Relaxed structures from a DFT study of an adlayer of NH on Si-terminated NbSi2(10-12)

They can include metastable forms and reference structures, such as a clean host or a free molecule. Learned potentials proposed many of the starting structures, and made any amorphous part.

A slab (H9N9Nb27Si60), relaxed in rev-vdW-DF2 with the first 45 atoms held:
105
Lattice="14.3393 0 0 -4.658 10.7008 0 0 0 25" pbc="T T F"
Si 10.837 1.617 6
Si 6.56 2.243 6.037
Si -0.275 5.184 6
Si 9.787 5.81 6.037
Si 2.952 8.751 6
Si -1.325 9.377 6.037
Si 13.782 0.504 6.487
Si 2.67 4.071 6.487
Si 5.897 7.638 6.487
Nb 8.364 0.541 6.881
Si 4.105 1.081 6.863
Nb 11.592 4.108 6.881
Si 7.332 4.648 6.863
Nb 0.479 7.674 6.881
Si 10.559 8.215 6.863
Nb 0.284 2.986 7.313
Nb 3.511 6.553 7.313
Nb 6.738 10.12 7.313
Nb 1.702 0.082 7.744
Nb 4.929 3.648 7.744
Nb 8.156 7.215 7.744
Si 9.119 3.031 7.763
Si -1.993 6.598 7.763
Si 1.234 10.165 7.763
Si 12.238 1.901 8.138
Si 1.126 5.468 8.138
Si 4.353 9.035 8.138
Si 6.803 2.023 8.588
Si 2.526 2.649 8.626
Si 10.03 5.59 8.588
Si 5.753 6.216 8.626
Si -1.082 9.157 8.588
Si 8.981 9.783 8.626
Si 9.748 0.911 9.076
Si -1.364 4.478 9.076
Si 1.863 8.045 9.076
Nb 4.331 0.947 9.47
Si 0.071 1.487 9.451
Nb 7.558 4.514 9.47
Si 3.298 5.054 9.451
Nb 10.785 8.081 9.47
Si 6.525 8.621 9.451
Nb 10.589 3.393 9.901
Nb -0.523 6.96 9.901
Nb 2.704 10.526 9.901
Nb 12.002 0.498 10.338
Si 5.085 3.426 10.332
Si 8.313 6.98 10.307
Si -2.819 10.577 10.318
Nb 0.876 4.06 10.354
Nb 4.122 7.61 10.35
Si 8.212 2.277 10.689
Si 11.481 5.88 10.702
Si 0.348 9.415 10.68
Si 2.777 2.438 11.152
Si 12.816 3.106 11.227
Si 6.044 6.014 11.169
Si 1.733 6.592 11.204
Si 9.213 9.574 11.178
Si 4.96 10.17 11.203
Si 5.683 1.296 11.632
Si 8.935 4.836 11.673
Si -2.162 8.458 11.664
Nb 0.268 1.375 12.023
Nb 3.596 4.899 12.105
Nb 6.831 8.475 12.092
Si 2.512 9.072 12.13
Si 10.344 2.004 12.158
Si -0.755 5.564 12.153
Nb 3.375 0.194 12.349
Nb 9.833 7.326 12.374
Nb 6.569 3.742 12.481
Nb 7.889 0.905 12.876
Nb 0.077 8.032 12.857
Si 12.258 0.675 12.956
Si 1.314 3.994 12.953
Nb 11.162 4.624 12.99
Si 4.512 7.667 12.965
Si -3.645 9.909 13.231
Si 3.467 2.485 13.485
Si 6.835 6.171 13.507
N 4.748 3.702 13.627
N 8.115 7.404 13.631
Si 1.013 10.376 13.608
Si 12.883 2.821 13.748
Si 8.951 3.256 13.713
Si 1.768 6.312 13.694
Si 4.962 9.915 13.738
N 6.814 10.025 13.817
N 0.356 2.794 13.866
N 3.597 6.421 13.86
N 11.01 6.484 14.098
Si -2.169 7.799 14.107
N 7.427 2.615 14.192
H 8.18 7.866 14.547
H 4.819 4.137 14.553
H 0.786 2.403 14.71
N 10.031 4.008 14.727
H 7.222 9.745 14.716
H 3.999 6.116 14.753
N -3.1 9.186 14.769
H 10.421 6.409 14.937
H 7.011 2.582 15.124
H -2.605 9.81 15.415
H 9.958 4.4 15.663

A slab (H9N9Nb27Si60), relaxed in rev-vdW-DF2 with the first 45 atoms held:
105
Lattice="14.3393 0 0 -4.658 10.7008 0 0 0 25" pbc="T T F"
Si 10.837 1.617 6
Si 6.56 2.243 6.037
Si -0.275 5.184 6
Si 9.787 5.81 6.037
Si 2.952 8.751 6
Si -1.325 9.377 6.037
Si 13.782 0.504 6.487
Si 2.67 4.071 6.487
Si 5.897 7.638 6.487
Nb 8.364 0.541 6.881
Si 4.105 1.081 6.863
Nb 11.592 4.108 6.881
Si 7.332 4.648 6.863
Nb 0.479 7.674 6.881
Si 10.559 8.215 6.863
Nb 0.284 2.986 7.313
Nb 3.511 6.553 7.313
Nb 6.738 10.12 7.313
Nb 1.702 0.082 7.744
Nb 4.929 3.648 7.744
Nb 8.156 7.215 7.744
Si 9.119 3.031 7.763
Si -1.993 6.598 7.763
Si 1.234 10.165 7.763
Si 12.238 1.901 8.138
Si 1.126 5.468 8.138
Si 4.353 9.035 8.138
Si 6.803 2.023 8.588
Si 2.526 2.649 8.626
Si 10.03 5.59 8.588
Si 5.753 6.216 8.626
Si -1.082 9.157 8.588
Si 8.981 9.783 8.626
Si 9.748 0.911 9.076
Si -1.364 4.478 9.076
Si 1.863 8.045 9.076
Nb 4.331 0.947 9.47
Si 0.071 1.487 9.451
Nb 7.558 4.514 9.47
Si 3.298 5.054 9.451
Nb 10.785 8.081 9.47
Si 6.525 8.621 9.451
Nb 10.589 3.393 9.901
Nb -0.523 6.96 9.901
Nb 2.704 10.526 9.901
Nb 12.005 0.487 10.33
Si 5.086 3.424 10.326
Si 8.335 7.002 10.345
Si -2.81 10.573 10.311
Nb 0.888 4.069 10.368
Nb 4.119 7.607 10.362
Si 8.228 2.289 10.682
Si 11.468 5.882 10.71
Si 0.342 9.414 10.707
Si 2.786 2.436 11.146
Si 12.822 3.103 11.215
Si 6.05 6.011 11.15
Si 9.235 9.576 11.196
Si 4.953 10.168 11.203
Si 1.726 6.619 11.292
Si 5.708 1.296 11.608
Si 8.908 4.874 11.671
Si -2.159 8.445 11.665
Nb 0.257 1.387 12.001
Si 10.358 1.966 12.124
Nb 3.618 4.874 12.074
Nb 6.821 8.477 12.095
Si 2.492 9.088 12.135
Si -0.747 5.548 12.158
Nb 3.368 0.195 12.365
Nb 6.584 3.739 12.471
Nb 9.849 7.329 12.535
Nb 7.903 0.945 12.878
Nb 11.189 4.529 12.87
Si 12.27 0.662 12.955
Si 1.272 4.031 12.991
Si 4.502 7.641 12.993
Nb 0.049 8.05 12.989
Si -3.608 10.024 13.161
Si 3.443 2.497 13.494
Si 6.717 6.162 13.5
N 4.768 3.67 13.619
Si 0.984 10.489 13.592
Si 9.084 3.377 13.715
N 8.042 7.326 13.658
Si 4.965 9.921 13.726
Si 12.843 2.8 13.786
Si 1.775 6.214 13.789
N 6.825 10.009 13.818
N 0.322 2.79 13.87
N 3.556 6.402 13.886
Si -2.317 7.612 14.042
N 7.561 2.693 14.185
N 10.999 6.171 14.18
N -3.79 8.709 14.308
H 4.833 4.123 14.536
H 8.06 7.799 14.569
H 0.776 2.349 14.677
H 7.219 9.738 14.726
H 3.989 6.105 14.769
N 0.902 7.264 14.796
H 10.418 6.083 15.018
H 7.175 2.679 15.13
H 10.049 8.744 15.201
H 0.331 6.946 15.575

A slab (H9N9Nb27Si60), relaxed in rev-vdW-DF2 with the first 45 atoms held:
105
Lattice="14.3393 0 0 -4.658 10.7008 0 0 0 25" pbc="T T F"
Si 10.837 1.617 6
Si 6.56 2.243 6.037
Si -0.275 5.184 6
Si 9.787 5.81 6.037
Si 2.952 8.751 6
Si -1.325 9.377 6.037
Si 13.782 0.504 6.487
Si 2.67 4.071 6.487
Si 5.897 7.638 6.487
Nb 8.364 0.541 6.881
Si 4.105 1.081 6.863
Nb 11.592 4.108 6.881
Si 7.332 4.648 6.863
Nb 0.479 7.674 6.881
Si 10.559 8.215 6.863
Nb 0.284 2.986 7.313
Nb 3.511 6.553 7.313
Nb 6.738 10.12 7.313
Nb 1.702 0.082 7.744
Nb 4.929 3.648 7.744
Nb 8.156 7.215 7.744
Si 9.119 3.031 7.763
Si -1.993 6.598 7.763
Si 1.234 10.165 7.763
Si 12.238 1.901 8.138
Si 1.126 5.468 8.138
Si 4.353 9.035 8.138
Si 6.803 2.023 8.588
Si 2.526 2.649 8.626
Si 10.03 5.59 8.588
Si 5.753 6.216 8.626
Si -1.082 9.157 8.588
Si 8.981 9.783 8.626
Si 9.748 0.911 9.076
Si -1.364 4.478 9.076
Si 1.863 8.045 9.076
Nb 4.331 0.947 9.47
Si 0.071 1.487 9.451
Nb 7.558 4.514 9.47
Si 3.298 5.054 9.451
Nb 10.785 8.081 9.47
Si 6.525 8.621 9.451
Nb 10.589 3.393 9.901
Nb -0.523 6.96 9.901
Nb 2.704 10.526 9.901
Nb 12.003 0.494 10.338
Si 5.076 3.424 10.327
Nb 0.883 4.051 10.349
Si 8.305 7.011 10.309
Si -2.802 10.574 10.32
Nb 4.121 7.619 10.357
Si 8.214 2.288 10.685
Si 11.471 5.87 10.681
Si 0.346 9.413 10.698
Si 2.785 2.423 11.15
Si 12.835 3.068 11.198
Si 6.04 6.024 11.15
Si 1.742 6.605 11.208
Si 9.237 9.594 11.211
Si 4.954 10.187 11.209
Si 5.689 1.284 11.643
Si 8.969 4.894 11.619
Si -2.176 8.434 11.642
Nb 0.269 1.364 12.049
Nb 3.591 4.896 12.095
Si -0.718 5.528 12.117
Nb 6.811 8.498 12.081
Si 2.498 9.086 12.123
Si 10.322 2.022 12.162
Nb 3.383 0.168 12.416
Nb 9.826 7.344 12.409
Nb 6.56 3.769 12.463
Si 12.251 0.661 12.934
Nb 7.933 0.981 12.899
Si 1.309 4.015 12.947
Nb 0.046 8.025 12.883
Nb 11.202 4.62 12.983
Si 4.517 7.659 12.997
Si -3.564 9.856 13.22
Si 3.455 2.506 13.489
Si 6.721 6.194 13.501
N 4.754 3.704 13.622
N 8.071 7.337 13.608
Si 12.902 2.837 13.723
Si 8.905 3.478 13.675
Si 1.743 6.305 13.71
Si -2.293 7.108 13.746
Si 4.946 9.914 13.741
Si 1.161 10.456 13.704
N 6.804 10.034 13.825
N 0.365 2.811 13.87
N 3.567 6.413 13.862
N 7.489 2.665 14.212
N -0.358 9.771 14.177
N -3.609 8.396 14.26
H 4.829 4.143 14.546
H 8.145 7.798 14.524
H 0.79 2.443 14.726
N 9.935 4.365 14.655
H 7.215 9.76 14.723
H 3.968 6.09 14.75
H 7.064 2.667 15.14
H -0.746 9.737 15.119
H 10.265 8.332 15.171
H 9.924 4.643 15.632

A slab (H9N9Nb27Si60), relaxed in rev-vdW-DF2 with the first 45 atoms held:
105
Lattice="14.3393 0 0 -4.658 10.7008 0 0 0 25" pbc="T T F"
Si 10.837 1.617 6
Si 6.56 2.243 6.037
Si -0.275 5.184 6
Si 9.787 5.81 6.037
Si 2.952 8.751 6
Si -1.325 9.377 6.037
Si 13.782 0.504 6.487
Si 2.67 4.071 6.487
Si 5.897 7.638 6.487
Nb 8.364 0.541 6.881
Si 4.105 1.081 6.863
Nb 11.592 4.108 6.881
Si 7.332 4.648 6.863
Nb 0.479 7.674 6.881
Si 10.559 8.215 6.863
Nb 0.284 2.986 7.313
Nb 3.511 6.553 7.313
Nb 6.738 10.12 7.313
Nb 1.702 0.082 7.744
Nb 4.929 3.648 7.744
Nb 8.156 7.215 7.744
Si 9.119 3.031 7.763
Si -1.993 6.598 7.763
Si 1.234 10.165 7.763
Si 12.238 1.901 8.138
Si 1.126 5.468 8.138
Si 4.353 9.035 8.138
Si 6.803 2.023 8.588
Si 2.526 2.649 8.626
Si 10.03 5.59 8.588
Si 5.753 6.216 8.626
Si -1.082 9.157 8.588
Si 8.981 9.783 8.626
Si 9.748 0.911 9.076
Si -1.364 4.478 9.076
Si 1.863 8.045 9.076
Nb 4.331 0.947 9.47
Si 0.071 1.487 9.451
Nb 7.558 4.514 9.47
Si 3.298 5.054 9.451
Nb 10.785 8.081 9.47
Si 6.525 8.621 9.451
Nb 10.589 3.393 9.901
Nb -0.523 6.96 9.901
Nb 2.704 10.526 9.901
Nb 12.011 0.487 10.325
Si 5.075 3.435 10.326
Nb 0.891 4.082 10.349
Si 8.326 6.989 10.347
Si -2.79 10.579 10.315
Nb 4.119 7.606 10.356
Si 8.215 2.286 10.691
Si 11.46 5.869 10.71
Si 0.337 9.43 10.73
Si 2.764 2.446 11.191
Si 12.832 3.091 11.202
Si 6.027 5.985 11.153
Si 9.234 9.576 11.203
Si 4.97 10.168 11.203
Si 1.707 6.659 11.298
Si 5.681 1.317 11.684
Si 8.898 4.864 11.67
Si -2.184 8.449 11.657
Nb 0.284 1.391 12.01
Nb 3.556 4.917 11.988
Si 10.364 1.968 12.129
Nb 6.827 8.467 12.099
Si 2.51 9.097 12.122
Si -0.752 5.572 12.207
Nb 3.383 0.214 12.427
Nb 6.584 3.732 12.463
Nb 9.84 7.31 12.533
Si 12.284 0.655 12.936
Nb 7.96 0.937 12.88
Si 1.185 4.176 12.938
Nb 11.19 4.492 12.867
Si 4.521 7.59 12.984
Nb 0.03 8.078 12.999
Si 4.119 2.676 13.24
Si -3.606 10.011 13.169
Si 6.699 6.101 13.483
Si 9.058 3.359 13.723
N 8.021 7.282 13.658
Si 4.995 9.89 13.714
Si 1.173 10.496 13.695
N 0.411 2.823 13.816
Si 12.913 2.807 13.777
Si 1.795 6.256 13.803
N 6.853 10.006 13.817
N 3.576 6.356 13.879
Si -2.333 7.501 14.008
N 7.541 2.667 14.196
N 10.933 6.121 14.184
N -0.385 9.93 14.192
N -3.735 8.689 14.317
H 0.886 2.432 14.634
H 8.035 7.743 14.577
H 4.04 5.963 14.706
H 7.252 9.743 14.725
N 0.972 7.323 14.816
H 10.364 6.038 15.03
H 7.155 2.626 15.139
H 10.11 8.713 15.214
H -0.713 9.908 15.158
H 0.419 7.049 15.627

A slab (H12N12Nb27Si60), relaxed in rev-vdW-DF2 with the first 45 atoms held:
111
Lattice="14.3393 0 0 -4.658 10.7008 0 0 0 25" pbc="T T F"
Si 10.837 1.617 6
Si 6.56 2.243 6.037
Si -0.275 5.184 6
Si 9.787 5.81 6.037
Si 2.952 8.751 6
Si -1.325 9.377 6.037
Si 13.782 0.504 6.487
Si 2.67 4.071 6.487
Si 5.897 7.638 6.487
Nb 8.364 0.541 6.881
Si 4.105 1.081 6.863
Nb 11.592 4.108 6.881
Si 7.332 4.648 6.863
Nb 0.479 7.674 6.881
Si 10.559 8.215 6.863
Nb 0.284 2.986 7.313
Nb 3.511 6.553 7.313
Nb 6.738 10.12 7.313
Nb 1.702 0.082 7.744
Nb 4.929 3.648 7.744
Nb 8.156 7.215 7.744
Si 9.119 3.031 7.763
Si -1.993 6.598 7.763
Si 1.234 10.165 7.763
Si 12.238 1.901 8.138
Si 1.126 5.468 8.138
Si 4.353 9.035 8.138
Si 6.803 2.023 8.588
Si 2.526 2.649 8.626
Si 10.03 5.59 8.588
Si 5.753 6.216 8.626
Si -1.082 9.157 8.588
Si 8.981 9.783 8.626
Si 9.748 0.911 9.076
Si -1.364 4.478 9.076
Si 1.863 8.045 9.076
Nb 4.331 0.947 9.47
Si 0.071 1.487 9.451
Nb 7.558 4.514 9.47
Si 3.298 5.054 9.451
Nb 10.785 8.081 9.47
Si 6.525 8.621 9.451
Nb 10.589 3.393 9.901
Nb -0.523 6.96 9.901
Nb 2.704 10.526 9.901
Si 5.058 3.426 10.31
Nb 0.884 4.058 10.333
Si 8.305 6.984 10.316
Si -2.787 10.548 10.321
Nb 11.994 0.506 10.421
Nb 4.103 7.65 10.44
Si 8.228 2.294 10.68
Si 11.441 5.864 10.686
Si 0.355 9.443 10.738
Si 5.997 5.973 11.141
Si 9.26 9.586 11.146
Si 2.793 2.428 11.181
Si 1.718 6.669 11.242
Si 12.837 3.015 11.284
Si 4.949 10.156 11.355
Si 5.75 1.305 11.587
Si 8.886 4.873 11.605
Si -2.173 8.442 11.646
Nb 0.397 1.308 12.047
Nb 3.5 4.865 11.988
Si 10.328 1.983 12.09
Si -0.807 5.582 12.1
Nb 6.851 8.392 12.056
Si 2.422 9.172 12.18
Nb 3.367 0.213 12.434
Nb 6.567 3.739 12.386
Nb 9.81 7.339 12.436
Nb 11.074 4.515 12.847
Nb 7.944 0.974 12.92
Si 1.18 4.188 12.907
Nb -0.021 8.114 13.052
Si 12.458 0.469 13.213
Si 4.597 7.443 13.202
Si 4.23 2.681 13.284
Si 6.728 6.043 13.473
Si 9.975 9.749 13.506
N 1.615 0.21 13.633
Si 8.86 3.412 13.614
N 8.039 7.215 13.626
Si 1.793 6.285 13.722
N 0.403 2.858 13.813
N 3.593 6.123 13.844
Si 5.561 0.684 13.924
Si 12.989 3.061 13.902
N 6.788 9.832 13.85
Si 5.033 10.056 14.005
N 10.848 6.389 14.055
N -0.153 9.976 14.14
Si -1.759 6.194 14.246
H 1.661 0.703 14.533
H 8.079 7.678 14.54
N 12.384 1.605 14.602
N 4.533 8.525 14.611
H 0.845 2.588 14.7
H 3.959 5.671 14.689
H 7.17 9.45 14.728
N 9.071 0.716 14.789
N -1.801 4.489 14.852
H 10.28 6.239 14.897
N -0.866 7.436 14.9
H 11.44 1.669 15.013
H -0.72 9.921 14.995
H 3.619 8.555 15.076
H 8.55 0.656 15.664
H 12.01 4.301 15.712
H -0.822 7.847 15.83

A slab (H12N12Nb27Si60), relaxed in rev-vdW-DF2 with the first 45 atoms held:
111
Lattice="14.3393 0 0 -4.658 10.7008 0 0 0 25" pbc="T T F"
Si 10.837 1.617 6
Si 6.56 2.243 6.037
Si -0.275 5.184 6
Si 9.787 5.81 6.037
Si 2.952 8.751 6
Si -1.325 9.377 6.037
Si 13.782 0.504 6.487
Si 2.67 4.071 6.487
Si 5.897 7.638 6.487
Nb 8.364 0.541 6.881
Si 4.105 1.081 6.863
Nb 11.592 4.108 6.881
Si 7.332 4.648 6.863
Nb 0.479 7.674 6.881
Si 10.559 8.215 6.863
Nb 0.284 2.986 7.313
Nb 3.511 6.553 7.313
Nb 6.738 10.12 7.313
Nb 1.702 0.082 7.744
Nb 4.929 3.648 7.744
Nb 8.156 7.215 7.744
Si 9.119 3.031 7.763
Si -1.993 6.598 7.763
Si 1.234 10.165 7.763
Si 12.238 1.901 8.138
Si 1.126 5.468 8.138
Si 4.353 9.035 8.138
Si 6.803 2.023 8.588
Si 2.526 2.649 8.626
Si 10.03 5.59 8.588
Si 5.753 6.216 8.626
Si -1.082 9.157 8.588
Si 8.981 9.783 8.626
Si 9.748 0.911 9.076
Si -1.364 4.478 9.076
Si 1.863 8.045 9.076
Nb 4.331 0.947 9.47
Si 0.071 1.487 9.451
Nb 7.558 4.514 9.47
Si 3.298 5.054 9.451
Nb 10.785 8.081 9.47
Si 6.525 8.621 9.451
Nb 10.589 3.393 9.901
Nb -0.523 6.96 9.901
Nb 2.704 10.526 9.901
Si 5.091 3.43 10.318
Nb 0.887 4.044 10.31
Si 8.321 7.002 10.319
Si -2.784 10.54 10.338
Nb 12.004 0.503 10.419
Nb 4.118 7.643 10.41
Si 8.227 2.285 10.678
Si 11.446 5.86 10.679
Si 0.317 9.438 10.709
Si 6.057 6 11.118
Si 1.737 6.583 11.134
Si 9.265 9.587 11.149
Si 2.793 2.449 11.161
Si 4.948 10.144 11.241
Si 12.856 3.011 11.275
Si 8.881 4.856 11.631
Si 5.641 1.322 11.691
Si -2.194 8.416 11.658
Nb 6.823 8.428 12.044
Nb 0.401 1.328 12.055
Si 10.361 1.939 12.09
Nb 3.587 4.92 12.082
Si -0.762 5.591 12.118
Si 2.433 9.059 12.052
Nb 3.364 0.175 12.479
Nb 6.566 3.735 12.468
Nb 9.797 7.329 12.455
Nb 7.937 0.937 12.848
Si 1.218 4.2 12.849
Nb 11.139 4.519 12.845
Nb -0.006 8.057 13.031
Si 12.43 0.419 13.226
Si 4.596 7.285 13.17
Si 3.894 2.495 13.37
Si 6.694 6.11 13.481
Si 2.031 6.484 13.541
Si 9.909 9.737 13.51
N 1.562 0.178 13.641
Si 9.054 3.378 13.627
N 8.005 7.279 13.643
N 4.783 3.941 13.728
Si 1.234 10.516 13.653
N 0.442 2.897 13.813
N 6.688 9.829 13.849
Si 13.021 3.022 13.885
Si 4.883 9.992 13.881
N 10.824 6.376 14.1
N 7.579 2.699 14.182
N -0.266 9.875 14.197
Si -1.79 6.129 14.272
H 1.608 0.661 14.543
H 8.045 7.765 14.544
N 4.433 8.43 14.545
N 12.434 1.566 14.609
H 0.901 2.639 14.696
H 4.779 4.369 14.655
H 7.025 9.409 14.725
N -1.816 4.427 14.86
H 10.236 6.209 14.924
N -0.811 7.32 14.894
H 3.531 8.441 15.032
H 11.528 1.658 15.085
H 7.242 2.674 15.143
H -0.619 9.899 15.157
H 11.982 4.217 15.705
H -1.09 7.945 15.652

A slab (H12N12Nb27Si60), relaxed in rev-vdW-DF2 with the first 45 atoms held:
111
Lattice="14.3393 0 0 -4.658 10.7008 0 0 0 25" pbc="T T F"
Si 10.837 1.617 6
Si 6.56 2.243 6.037
Si -0.275 5.184 6
Si 9.787 5.81 6.037
Si 2.952 8.751 6
Si -1.325 9.377 6.037
Si 13.782 0.504 6.487
Si 2.67 4.071 6.487
Si 5.897 7.638 6.487
Nb 8.364 0.541 6.881
Si 4.105 1.081 6.863
Nb 11.592 4.108 6.881
Si 7.332 4.648 6.863
Nb 0.479 7.674 6.881
Si 10.559 8.215 6.863
Nb 0.284 2.986 7.313
Nb 3.511 6.553 7.313
Nb 6.738 10.12 7.313
Nb 1.702 0.082 7.744
Nb 4.929 3.648 7.744
Nb 8.156 7.215 7.744
Si 9.119 3.031 7.763
Si -1.993 6.598 7.763
Si 1.234 10.165 7.763
Si 12.238 1.901 8.138
Si 1.126 5.468 8.138
Si 4.353 9.035 8.138
Si 6.803 2.023 8.588
Si 2.526 2.649 8.626
Si 10.03 5.59 8.588
Si 5.753 6.216 8.626
Si -1.082 9.157 8.588
Si 8.981 9.783 8.626
Si 9.748 0.911 9.076
Si -1.364 4.478 9.076
Si 1.863 8.045 9.076
Nb 4.331 0.947 9.47
Si 0.071 1.487 9.451
Nb 7.558 4.514 9.47
Si 3.298 5.054 9.451
Nb 10.785 8.081 9.47
Si 6.525 8.621 9.451
Nb 10.589 3.393 9.901
Nb -0.523 6.96 9.901
Nb 2.704 10.526 9.901
Si 5.07 3.424 10.308
Nb 0.881 4.053 10.334
Si 8.317 6.988 10.32
Nb 11.995 0.51 10.404
Nb 4.105 7.668 10.431
Si -2.782 10.566 10.354
Si 8.229 2.284 10.688
Si 11.441 5.86 10.691
Si 0.347 9.45 10.762
Si 6 5.991 11.14
Si 2.756 2.392 11.204
Si 1.716 6.675 11.234
Si 9.236 9.59 11.175
Si 12.824 3.038 11.306
Si 4.955 10.168 11.36
Si 8.901 4.881 11.603
Si -2.149 8.486 11.644
Si 5.692 1.302 11.666
Nb 0.337 1.329 11.985
Nb 3.503 4.916 11.96
Nb 6.866 8.409 12.044
Si 10.346 1.971 12.098
Si -0.804 5.542 12.074
Si 2.428 9.15 12.176
Nb 6.596 3.751 12.368
Nb 9.856 7.345 12.439
Nb 3.405 0.167 12.545
Nb 7.928 0.969 12.926
Si 1.254 4.125 12.895
Nb 11.073 4.501 12.854
Si 4.251 2.853 13.145
Nb -0.003 8.022 13.052
Si 12.472 0.567 13.178
Si 4.615 7.489 13.19
Si -3.789 9.822 13.274
Si 6.768 6.066 13.465
Si 8.872 3.387 13.61
N 8.08 7.254 13.609
Si 1.811 6.249 13.709
N 0.486 2.82 13.832
N 3.61 6.171 13.833
N 6.883 9.87 13.814
Si -1.27 3.037 13.889
Si 5.118 10.096 13.985
Si 5.604 0.522 14.057
N 10.867 6.385 14.063
Si -1.749 6.152 14.235
N -0.064 9.779 14.18
N 4.072 1.572 14.333
H 8.113 7.72 14.524
N 12.415 1.62 14.621
N 4.601 8.569 14.601
H 0.922 2.484 14.697
H 3.989 5.72 14.673
H 7.274 9.51 14.696
N 9.137 0.744 14.777
N -1.77 4.455 14.825
H 10.295 6.266 14.907
N -0.831 7.361 14.899
H 11.478 1.707 15.044
H -0.664 9.715 15.011
H 3.695 8.625 15.081
H 3.61 1.634 15.243
H 8.648 0.665 15.669
H 12.068 4.249 15.696
H -0.724 7.735 15.838

A slab (H12N12Nb27Si60), relaxed in rev-vdW-DF2 with the first 45 atoms held:
111
Lattice="14.3393 0 0 -4.658 10.7008 0 0 0 25" pbc="T T F"
Si 10.837 1.617 6
Si 6.56 2.243 6.037
Si -0.275 5.184 6
Si 9.787 5.81 6.037
Si 2.952 8.751 6
Si -1.325 9.377 6.037
Si 13.782 0.504 6.487
Si 2.67 4.071 6.487
Si 5.897 7.638 6.487
Nb 8.364 0.541 6.881
Si 4.105 1.081 6.863
Nb 11.592 4.108 6.881
Si 7.332 4.648 6.863
Nb 0.479 7.674 6.881
Si 10.559 8.215 6.863
Nb 0.284 2.986 7.313
Nb 3.511 6.553 7.313
Nb 6.738 10.12 7.313
Nb 1.702 0.082 7.744
Nb 4.929 3.648 7.744
Nb 8.156 7.215 7.744
Si 9.119 3.031 7.763
Si -1.993 6.598 7.763
Si 1.234 10.165 7.763
Si 12.238 1.901 8.138
Si 1.126 5.468 8.138
Si 4.353 9.035 8.138
Si 6.803 2.023 8.588
Si 2.526 2.649 8.626
Si 10.03 5.59 8.588
Si 5.753 6.216 8.626
Si -1.082 9.157 8.588
Si 8.981 9.783 8.626
Si 9.748 0.911 9.076
Si -1.364 4.478 9.076
Si 1.863 8.045 9.076
Nb 4.331 0.947 9.47
Si 0.071 1.487 9.451
Nb 7.558 4.514 9.47
Si 3.298 5.054 9.451
Nb 10.785 8.081 9.47
Si 6.525 8.621 9.451
Nb 10.589 3.393 9.901
Nb -0.523 6.96 9.901
Nb 2.704 10.526 9.901
Nb 0.866 4.072 10.335
Si 8.317 6.964 10.336
Si -2.804 10.558 10.318
Nb 12.011 0.511 10.392
Si 5.087 3.424 10.371
Nb 4.109 7.652 10.418
Si 8.226 2.309 10.665
Si 11.425 5.858 10.711
Si 0.351 9.441 10.755
Si 2.735 2.419 11.117
Si 5.993 5.942 11.189
Si 1.719 6.681 11.231
Si 9.234 9.586 11.179
Si 12.831 3.055 11.314
Si 4.993 10.126 11.26
Si 5.72 1.302 11.571
Si 8.864 4.831 11.633
Si -2.156 8.485 11.645
Nb 0.361 1.335 11.982
Si 10.375 1.929 12.013
Nb 3.523 4.915 12.01
Si -0.813 5.584 12.102
Nb 6.852 8.388 12.06
Si 2.428 9.106 12.171
Nb 3.379 0.221 12.423
Nb 9.84 7.343 12.451
Nb 6.625 3.642 12.603
Nb 7.96 0.884 12.73
Si 1.258 4.182 12.911
Nb 11.049 4.504 12.904
Nb -0.051 8.146 13.088
Si 12.521 0.605 13.18
Si 4.59 7.645 13.241
Si 4.034 2.735 13.261
Si -3.761 9.808 13.255
Si 6.765 6.07 13.501
N 8.072 7.268 13.636
Si 1.803 6.34 13.699
N 0.51 2.85 13.82
N 3.617 6.277 13.843
N 6.885 9.931 13.793
Si 9.168 2.828 13.908
Si -1.236 3.096 13.905
Si 5.135 10.256 13.91
Si 5.776 0.67 13.951
N 10.847 6.376 14.08
Si -1.749 6.234 14.241
N -0.097 10.118 14.173
N 5.34 2.373 14.436
N 12.476 1.66 14.625
H 8.113 7.733 14.551
N 4.575 8.781 14.647
N 9.29 1.077 14.725
H 0.968 2.488 14.664
H 3.967 5.852 14.709
H 7.231 9.553 14.687
N -1.713 4.531 14.841
H 10.293 6.289 14.94
N -0.916 7.519 14.914
H 11.559 1.741 15.082
H 3.641 8.87 15.068
H -0.627 10.077 15.052
H 5.508 2.789 15.355
H 8.764 0.969 15.598
H 12.152 4.328 15.73
H -0.968 7.961 15.83
